Relaxed crystal structures

Pr4O5 (I4/m), relaxed in r2SCAN:
{"group": "I4/m", "cell": {"a": 8.002, "c": 4.967}, "sites": [["Pr", "8h", 0.1051, 0.2917, 0], ["O", "2a", 0, 0, 0], ["O", "8h", 0.181, 0.6018, 0]]}

Ti5O4 (I4/m), relaxed in r2SCAN:
{"group": "I4/m", "cell": {"a": 6.658, "c": 4.207}, "sites": [["Ti", "2a", 0, 0, 0], ["Ti", "8h", 0.2246, 0.5948, 0], ["O", "8h", 0.0906, 0.3075, 0]]}

V5O4 (C2/m), relaxed in r2SCAN:
{"group": "C2/m", "cell": {"a": 9.297, "b": 4.185, "c": 6.421, "beta": 133.65}, "sites": [["V", "2a", 0, 0, 0], ["V", "4i", 0.2164, 0, 0.8211], ["V", "4i", 0.411, 0, 0.6547], ["O", "4i", 0.1008, 0, 0.4065], ["O", "4i", 0.3102, 0, 0.2296]]}

NbV4O4 (C2/m), relaxed in r2SCAN:
{"group": "C2/m", "cell": {"a": 9.465, "b": 4.162, "c": 6.611, "beta": 134.38}, "sites": [["Nb", "2a", 0, 0, 0], ["V", "4i", 0.22, 0, 0.8264], ["V", "4i", 0.4034, 0, 0.6353], ["O", "4i", 0.0993, 0, 0.4144], ["O", "4i", 0.3158, 0, 0.23]]}

Mn5O4 (Cm), relaxed in r2SCAN:
{"group": "Cm", "cell": {"a": 9.609, "b": 4.302, "c": 6.743, "beta": 132.08}, "sites": [["Mn", "2a", 0, 0, 0], ["Mn", "2a", 0.1735, 0, 0.6233], ["Mn", "2a", 0.3818, 0, 0.2071], ["Mn", "2a", 0.595, 0, 0.8214], ["Mn", "2a", 0.7894, 0, 0.4204], ["O", "2a", 0.2754, 0, 0.4057], ["O", "2a", 0.4874, 0, 0.0017], ["O", "2a", 0.6836, 0, 0.615], ["O", "2a", 0.8903, 0, 0.2138]]}

Ce4O5 (I4/m), relaxed in r2SCAN:
{"group": "I4/m", "cell": {"a": 7.964, "c": 4.899}, "sites": [["Ce", "8h", 0.1015, 0.2885, 0], ["O", "2a", 0, 0, 0], ["O", "8h", 0.1785, 0.6017, 0]]}

Nb5O4 (I4/m), relaxed in PBEsol:
{"group": "I4/m", "cell": {"a": 6.949, "c": 4.291}, "sites": [["Nb", "2a", 0, 0, 0], ["Nb", "8h", 0.2317, 0.6111, 0], ["O", "8h", 0.0854, 0.3247, 0]]}

Hf4O5 (I4/m), relaxed in r2SCAN:
{"group": "I4/m", "cell": {"a": 7.049, "c": 4.41}, "sites": [["Hf", "8h", 0.1083, 0.2838, 0], ["O", "2a", 0, 0, 0], ["O", "8h", 0.187, 0.5884, 0]]}
